Relaxed crystal structures

Ag2GaAlS4 (I-4), relaxed in HSE06:
{"group": "I-4", "cell": {"a": 5.757, "c": 10.413}, "sites": [["Ag", "2a", 0, 0, 0], ["Ag", "2c", 0, 0.5, 0.25], ["Ga", "2b", 0, 0, 0.5], ["Al", "2d", 0, 0.5, 0.75], ["S", "8g", 0.2063, 0.2516, 0.6263]]}

AgHg2AlS4 (I-42m), relaxed in HSE06:
{"group": "I-42m", "cell": {"a": 5.84, "c": 11.068}, "sites": [["Ag", "2a", 0, 0, 0], ["Hg", "4d", 0, 0.5, 0.25], ["Al", "2b", 0, 0, 0.5], ["S", "8i", 0.2271, 0.2271, 0.3853]]}
